Relaxed structures: R-3c GaF3(01-12) on C2/m MgV2O6(001)

2 cells of GaF3(01-12) on 3 of MgV2O6(001), with [2-201] along [1-30]; the film is strained by +0.0% and −4.3% in the plane and +0.1% along its normal. The learned potential PET-MAD placed the film on the substrate, for up to three pairs of terminations. DFT then relaxed up to 6 Å on each side of the interface, with the rest of the substrate held and the rest of the film rigid, and the same atoms of each slab alone.

The interface (72 F, 24 Ga, 9 Mg, 54 O and 18 V atoms), relaxed in r2SCAN+rVV10:
177
Lattice="5.2032 4.6212 0 -5.2032 4.6212 0 0 0 53.76" pbc="T T F"
O -3.468 5.671 7.008
O 0.001 5.671 7.008
O 3.47 5.671 7.008
V 0.003 1.285 7.655
V -1.731 5.907 7.655
V 1.738 5.907 7.655
O 0.004 2.837 8.133
O -1.73 7.458 8.133
O 1.739 7.458 8.133
O 0.003 0.369 9.055
O -1.731 4.99 9.055
O 1.737 4.99 9.055
Mg -3.472 3.938 9.818
Mg -0.003 3.938 9.818
Mg 3.466 3.938 9.818
O -1.733 2.803 10.522
O 1.736 2.803 10.522
O 0.001 7.424 10.522
O -3.467 4.976 11.56
O 0.001 4.976 11.56
O 3.47 4.976 11.56
V -1.733 1.974 11.966
V 1.736 1.974 11.966
V 0.002 6.595 11.966
O 0 2.224 12.511
O -1.734 6.846 12.511
O 1.734 6.846 12.511
O -1.734 3.664 13.26
O 1.734 3.664 13.26
O 0 8.285 13.26
V -3.469 3.927 13.794
V 0 3.927 13.794
V 3.469 3.927 13.794
O -3.469 5.557 14.19
O 0 5.557 14.19
O 3.469 5.557 14.19
O -3.469 3.097 15.251
O 0 3.097 15.251
O 3.469 3.097 15.251
Mg -1.734 1.963 15.924
Mg 1.734 1.963 15.924
Mg 0 6.584 15.924
O 0 0.829 16.598
O -1.734 5.45 16.598
O 1.734 5.45 16.598
O -1.734 2.989 17.659
O 1.734 2.989 17.659
O 0 7.611 17.659
V -1.734 4.62 18.055
V 1.734 4.62 18.055
V 0 9.241 18.055
O -3.469 4.883 18.589
O 0 4.883 18.589
O 3.469 4.883 18.589
O 0 1.701 19.337
O -1.734 6.322 19.337
O 1.734 6.322 19.337
V -1.734 1.951 19.859
V 1.732 1.958 19.893
V 0.001 6.579 19.891
O -1.731 3.587 20.223
O 1.712 3.569 20.321
O 0.018 8.189 20.321
O -3.508 5.716 21.318
O 0.035 5.718 21.322
O 3.47 5.805 21.338
Mg -1.709 4.526 21.937
Mg -0.036 0.037 22.074
Mg 1.758 4.655 22.077
O 3.453 3.517 22.595
O -3.455 3.553 22.88
O 0.013 3.594 22.939
O -1.783 5.557 23.542
O -0.065 1.18 23.791
O 1.845 5.784 23.807
V -1.75 7.127 23.948
V 0.091 2.707 24.342
V 1.671 7.327 24.298
O -0.161 7.346 24.685
O 1.904 2.759 24.765
O -1.712 2.852 25.209
F -3.812 4.29 25.591
F 0.333 4.349 25.673
F 0.149 1.754 26.715
F 2.593 5.593 26.77
F -2.33 5.759 26.826
Ga -1.579 2.539 27.104
F 0.177 6.472 27.066
Ga 0.983 4.787 27.319
Ga -4.008 4.904 27.279
Ga -1.443 7.175 27.548
F 4.649 4.14 27.65
F 2.089 3.308 27.763
F -3.105 3.363 27.851
F -0.587 3.95 27.926
F -1.352 1.831 28.998
F 1.257 5.417 29.098
F -3.936 5.504 29.059
F -1.344 6.392 29.192
F -2.139 3.999 30.347
F 3.084 3.979 30.327
F 0.448 7.923 30.303
F 0.478 3.263 30.355
Ga -1.164 2.461 30.783
Ga -3.755 4.793 30.844
Ga 1.452 4.78 30.854
Ga -1.145 7.106 30.909
F -0.164 0.975 31.369
F -0.164 5.596 31.369
F -2.775 6.296 31.355
F 2.429 6.295 31.355
F -0.985 3.141 32.615
F -3.557 4.122 32.615
F 1.646 4.122 32.615
F -0.985 7.762 32.615
F 0.829 1.676 33.864
F -1.773 5.599 33.868
F 3.43 5.599 33.868
F 0.829 6.297 33.864
Ga -0.79 2.479 34.383
Ga -3.391 4.79 34.383
Ga 1.812 4.79 34.383
Ga -0.79 7.1 34.383
F -2.404 3.286 34.905
F 2.8 3.286 34.905
F 0.189 3.985 34.892
F 0.189 8.606 34.892
F -0.593 1.812 36.152
F -3.224 5.451 36.151
F 1.979 5.451 36.151
F -0.593 6.433 36.152
F 1.191 3.288 37.405
F -1.41 3.987 37.4
F 3.793 3.987 37.4
F 1.191 7.909 37.405
Ga -0.427 2.479 37.919
Ga -3.029 4.789 37.919
Ga 2.174 4.789 37.919
Ga -0.427 7.1 37.919
F 0.56 0.975 38.441
F 0.56 5.596 38.441
F -2.05 6.296 38.428
F 3.153 6.296 38.428
F -0.26 3.141 39.687
F -2.832 4.122 39.688
F 2.371 4.122 39.688
F -0.261 7.762 39.687
F -1.048 0.978 40.941
F 1.554 1.676 40.936
F -1.048 5.599 40.941
F 1.554 6.297 40.936
Ga -2.668 4.782 41.412
Ga 2.536 4.782 41.412
Ga -0.059 2.469 41.498
Ga -0.059 7.09 41.498
F -1.678 3.297 41.974
F 3.525 3.297 41.974
F -4.277 3.988 41.975
F 0.926 3.988 41.975
F -2.485 5.547 43.125
F 2.718 5.547 43.125
F 0.13 1.847 43.299
F 0.13 6.468 43.299
F -3.23 3.261 44.512
F 1.973 3.261 44.512
F -0.755 3.921 44.476
F -0.755 8.542 44.476
Ga -2.317 4.833 44.808
Ga 2.886 4.833 44.808
Ga 0.31 2.47 45.159
Ga 0.31 7.091 45.159
F -3.849 5.533 45.528
F 1.354 5.533 45.528
F -1.306 1.513 45.608
F -1.306 6.134 45.608
F 0.458 3.181 46.747
F 0.458 7.802 46.747

The strained slab of R-3c GaF3(01-12) alone (72 F and 24 Ga atoms), relaxed in r2SCAN+rVV10:
96
Lattice="5.2032 4.6212 0 -5.2032 4.6212 0 0 0 34.56" pbc="T T F"
F -4.282 4.091 6.684
F 0.923 4.091 6.684
F -2.518 5.756 7.827
F 2.686 5.755 7.828
F 0.026 1.736 7.902
F 0.027 6.358 7.904
Ga -4.133 4.799 8.273
Ga 1.071 4.799 8.274
Ga -1.504 2.436 8.624
Ga -1.504 7.057 8.625
F -0.594 4.008 8.92
F -0.593 8.628 8.921
F -3.067 3.348 8.958
F 2.137 3.348 8.958
F -3.955 5.419 10.133
F 1.25 5.42 10.133
F -1.334 1.718 10.305
F -1.337 6.339 10.307
F 0.452 3.276 11.456
F -2.143 3.971 11.46
F 3.061 3.971 11.461
F 0.452 7.898 11.457
Ga -3.765 4.796 11.934
Ga 1.438 4.795 11.934
Ga -1.157 2.481 12.02
Ga -1.157 7.103 12.021
F -0.17 0.97 12.499
F -0.17 5.591 12.499
F -2.78 6.29 12.485
F 2.423 6.29 12.485
F -0.991 3.135 13.745
F -3.562 4.117 13.745
F 1.641 4.117 13.745
F -0.991 7.757 13.745
F 0.824 1.671 14.994
F -1.779 5.593 14.998
F 3.425 5.593 14.998
F 0.824 6.292 14.994
Ga -0.795 2.473 15.513
Ga -3.397 4.784 15.512
Ga 1.807 4.784 15.512
Ga -0.795 7.095 15.513
F -2.409 3.28 16.035
F 2.794 3.28 16.035
F 0.184 3.98 16.022
F 0.184 8.601 16.022
F -0.599 1.806 17.281
F -3.23 5.446 17.281
F 1.973 5.446 17.281
F -0.599 6.428 17.281
F 1.185 3.283 18.535
F -1.415 3.981 18.53
F 3.788 3.981 18.53
F 1.185 7.904 18.535
Ga -0.433 2.474 19.049
Ga -3.034 4.784 19.049
Ga 2.169 4.784 19.049
Ga -0.433 7.095 19.049
F 0.555 0.97 19.571
F 0.555 5.591 19.571
F -2.056 6.29 19.558
F 3.147 6.29 19.558
F -0.266 3.135 20.817
F -2.838 4.117 20.818
F 2.365 4.117 20.818
F -0.266 7.757 20.817
F -1.054 0.972 22.071
F 1.548 1.671 22.066
F -1.054 5.593 22.071
F 1.548 6.292 22.066
Ga -2.673 4.777 22.542
Ga 2.53 4.777 22.542
Ga -0.065 2.464 22.628
Ga -0.065 7.085 22.628
F -1.684 3.292 23.104
F 3.52 3.292 23.104
F -4.282 3.983 23.105
F 0.921 3.983 23.105
F -2.491 5.541 24.255
F 2.712 5.541 24.255
F 0.124 1.842 24.429
F 0.124 6.463 24.429
F -3.236 3.255 25.641
F 1.968 3.255 25.641
F -0.761 3.915 25.606
F -0.761 8.537 25.606
Ga -2.323 4.828 25.938
Ga 2.88 4.828 25.938
Ga 0.305 2.465 26.289
Ga 0.305 7.086 26.289
F -1.312 1.508 26.737
F -3.854 5.528 26.658
F 1.349 5.528 26.658
F -1.312 6.129 26.737
F 0.453 3.175 27.876
F 0.453 7.796 27.876
